Relaxed surfaces of MoAsSn16Ge15Si31 (P1)

Miller indices refer to the conventional cell with roughly a = 11.6 Å, b = 11.6 Å, c = 11.5 Å, alpha = 90.2°, beta = 90.2°, gamma = 89.7°. A slab's termination, or an adsorbate's site, needn't be the most stable one. Unless it was free, the lattice is the bulk crystal's, which may come from another functional.

A (110) slab (2 As, 30 Ge, 2 Mo, 62 Si and 32 Sn atoms, net moment 0.1 μB), relaxed in r2SCAN with the first 63 atoms held:
128
Lattice="11.5493 0 0 -0.0628 16.3448 0 0 0 29.178" pbc="T T F"
Si 4.336 4.185 11.401
Si 10.103 8.276 11.385
Si 4.325 12.369 11.408
Sn 2.905 2.017 11.535
Ge 2.891 6.118 11.505
Sn 8.685 6.106 11.519
Sn 2.892 10.21 11.504
Ge 8.664 10.217 11.535
Ge 2.862 14.306 11.535
Ge 8.542 2.041 11.65
Si 10.092 3.914 11.643
Si 4.339 8.055 11.623
Si 10.075 12.176 11.634
Sn 8.706 14.394 11.573
Si 4.314 16.229 11.628
Si 1.437 6.005 13.44
Si 7.131 1.975 13.547
Sn 0.008 8.172 13.511
Si 7.221 10.108 13.481
Si 1.368 14.219 13.45
Sn 11.389 16.332 13.536
Ge -0.005 4.069 13.567
Sn 5.735 4.119 13.592
Ge 5.785 8.17 13.561
Ge -0.032 12.257 13.566
Sn 5.767 12.27 13.567
Ge 5.705 16.334 13.601
Si 1.416 2.115 13.674
Si 7.235 6.238 13.682
Si 1.432 10.332 13.652
Si 7.189 14.422 13.68
Si 4.306 0.1 15.526
Si 10.092 4.186 15.508
Si 4.334 8.282 15.496
Si 10.059 12.376 15.507
Ge 2.866 2.04 15.613
Sn 2.924 6.11 15.557
Ge 8.651 6.122 15.649
Ge 2.909 10.234 15.558
Sn 2.795 14.302 15.613
Ge 8.594 14.306 15.639
Sn 8.633 2.044 15.653
Si 4.322 3.968 15.739
Si 10.099 8.068 15.653
Sn 8.623 10.227 15.678
Si 4.295 12.188 15.699
Si 10.03 16.241 15.737
As 0.179 8.124 17.442
Si 1.482 10.136 17.491
Si 1.415 1.942 17.555
Si 7.213 6.048 17.608
Si 7.139 14.202 17.573
Sn 5.752 0.011 17.679
Ge 11.521 0.001 17.67
Ge 5.75 4.117 17.685
Sn 11.495 4.09 17.682
Si 1.515 6.165 17.7
Sn 5.731 8.181 17.678
Sn 11.455 12.222 17.685
Ge 5.684 12.279 17.665
Si 7.184 2.171 17.806
Si 7.136 10.354 17.828
Si 1.347 14.394 17.775
Si 4.73 0.115 6.955
Si 10.354 4.208 7.018
Si 4.521 8.266 7.033
Si 10.314 12.35 6.992
Si 4.72 4 7.195
Si 4.706 11.959 7.211
Si 10.319 7.99 7.274
Sn 3.536 14.232 7.72
Ge 3.545 2.012 7.808
Sn 3.313 6.106 7.83
Sn 9.067 10.213 7.848
Sn 8.988 2.181 7.933
Ge 3.318 10.126 7.918
Ge 9.105 6.032 7.951
Ge 8.972 14.005 8.025
Si 9.802 16.165 8.488
Si 1.659 2.01 9.239
As 0.47 16.292 9.167
Si 1.414 10.103 9.336
Sn 11.498 4.013 9.422
Ge 5.725 4.133 9.432
Si 7.208 6.019 9.37
Ge -0.02 8.154 9.413
Sn 5.741 8.166 9.407
Ge 5.709 12.221 9.444
Sn 11.486 12.269 9.416
Sn 5.73 16.337 9.426
Si 7.128 14.127 9.503
Si 1.641 14.271 9.467
Si 1.414 6.193 9.569
Si 7.188 10.32 9.602
Si 7.128 2.214 9.715
Mo 10.26 0.292 10.988
Si 10.075 0.073 19.631
Si 4.295 4.249 19.647
Ge 8.818 10.007 19.624
Si 4.249 12.385 19.635
Ge 8.594 1.961 19.739
Ge 2.823 6.174 19.735
Sn 2.796 10.216 19.734
Sn 2.828 2.071 19.778
Si 9.942 3.905 19.79
Sn 8.725 6.209 19.762
Si 4.219 8.089 19.76
Si 9.886 12.164 19.778
Ge 2.771 14.314 19.757
Sn 8.462 14.325 19.796
Si 4.224 16.252 19.843
Mo 10.825 8.174 20.01
Si 0.641 6.273 20.781
Si 0.514 10.03 20.973
Ge 0.17 12.325 21.242
Ge 6.169 0.009 21.3
Ge 0.222 3.982 21.252
Sn 0.428 0.048 21.376
Sn 6.256 4.141 21.373
Sn 6.151 12.472 21.42
Ge 5.771 8.23 21.516
Si 7.228 10.099 21.554
Si 7.509 1.907 21.948
Si 1.622 14.131 21.947
Si 7.191 6.423 22.071
Si 1.619 2.256 22.166
Sn 9.146 8.328 22.239
Si 7.391 14.582 22.268

A (110) slab (2 As, 30 Ge, 2 Mo, 62 Si and 32 Sn atoms, net moment 0.7 μB), relaxed in r2SCAN with the first 63 atoms held:
128
Lattice="11.5493 0 0 -0.0628 16.3448 0 0 0 29.178" pbc="T T F"
Si 4.336 4.185 11.401
Si 10.103 8.276 11.385
Si 4.325 12.369 11.408
Sn 2.905 2.017 11.535
Ge 2.891 6.118 11.505
Sn 8.685 6.106 11.519
Sn 2.892 10.21 11.504
Ge 8.664 10.217 11.535
Ge 2.862 14.306 11.535
Ge 8.542 2.041 11.65
Si 10.092 3.914 11.643
Si 4.339 8.055 11.623
Si 10.075 12.176 11.634
Sn 8.706 14.394 11.573
Si 4.314 16.229 11.628
Si 1.437 6.005 13.44
Si 7.131 1.975 13.547
Sn 0.008 8.172 13.511
Si 7.221 10.108 13.481
Si 1.368 14.219 13.45
Sn 11.389 16.332 13.536
Ge -0.005 4.069 13.567
Sn 5.735 4.119 13.592
Ge 5.785 8.17 13.561
Ge -0.032 12.257 13.566
Sn 5.767 12.27 13.567
Ge 5.705 16.334 13.601
Si 1.416 2.115 13.674
Si 7.235 6.238 13.682
Si 1.432 10.332 13.652
Si 7.189 14.422 13.68
Si 4.306 0.1 15.526
Si 10.092 4.186 15.508
Si 4.334 8.282 15.496
Si 10.059 12.376 15.507
Ge 2.866 2.04 15.613
Sn 2.924 6.11 15.557
Ge 8.651 6.122 15.649
Ge 2.909 10.234 15.558
Sn 2.795 14.302 15.613
Ge 8.594 14.306 15.639
Sn 8.633 2.044 15.653
Si 4.322 3.968 15.739
Si 10.099 8.068 15.653
Sn 8.623 10.227 15.678
Si 4.295 12.188 15.699
Si 10.03 16.241 15.737
As 0.179 8.124 17.442
Si 1.482 10.136 17.491
Si 1.415 1.942 17.555
Si 7.213 6.048 17.608
Si 7.139 14.202 17.573
Sn 5.752 0.011 17.679
Ge 11.521 0.001 17.67
Ge 5.75 4.117 17.685
Sn 11.495 4.09 17.682
Si 1.515 6.165 17.7
Sn 5.731 8.181 17.678
Sn 11.455 12.222 17.685
Ge 5.684 12.279 17.665
Si 7.184 2.171 17.806
Si 7.136 10.354 17.828
Si 1.347 14.394 17.775
Si 4.709 0.145 6.958
Si 10.339 4.206 7.001
Si 4.519 8.301 7.036
Si 10.308 12.342 6.973
Si 4.718 4.029 7.196
Si 4.64 12.02 7.25
Si 10.328 7.983 7.261
Ge 3.542 2.048 7.816
Sn 3.322 6.141 7.841
Sn 9.074 10.199 7.841
Sn 3.487 14.299 7.757
Sn 8.972 2.182 7.919
Ge 9.107 6.032 7.945
Ge 3.306 10.148 7.931
Ge 8.961 13.99 8.006
Si 9.728 16.16 8.534
As 0.487 0.003 9.118
Si 1.651 2.045 9.247
Si 1.402 10.12 9.342
Sn 11.479 4.037 9.411
Ge 5.726 4.135 9.434
Si 7.213 6.018 9.371
Ge -0.03 8.168 9.411
Sn 5.743 8.163 9.408
Ge 5.711 12.216 9.446
Sn 11.464 12.284 9.406
Sn 5.728 16.332 9.422
Si 7.131 14.119 9.504
Si 1.578 14.321 9.499
Si 1.411 6.21 9.568
Si 7.194 10.316 9.599
Si 7.126 2.214 9.714
Mo 10.281 0.276 11.009
Si 10.078 0.073 19.631
Si 4.297 4.25 19.647
Ge 8.819 10.008 19.623
Si 4.245 12.387 19.633
Ge 8.597 1.961 19.738
Ge 2.82 6.173 19.736
Sn 2.797 10.213 19.734
Sn 2.824 2.072 19.781
Si 9.947 3.904 19.79
Sn 8.72 6.204 19.768
Si 4.221 8.086 19.763
Si 9.892 12.163 19.78
Ge 2.766 14.315 19.759
Sn 8.469 14.323 19.794
Si 4.222 16.252 19.843
Mo 10.822 8.173 20.01
Si 0.635 6.273 20.78
Si 0.512 10.025 20.968
Ge 6.169 0.015 21.295
Ge 0.227 3.982 21.253
Ge 0.173 12.319 21.253
Sn 0.431 0.048 21.379
Sn 6.261 4.15 21.37
Sn 6.146 12.476 21.419
Ge 5.766 8.235 21.526
Si 7.223 10.104 21.554
Si 7.51 1.911 21.944
Si 1.624 14.13 21.954
Si 7.186 6.432 22.087
Si 1.619 2.255 22.172
Sn 9.143 8.334 22.231
Si 7.391 14.586 22.262
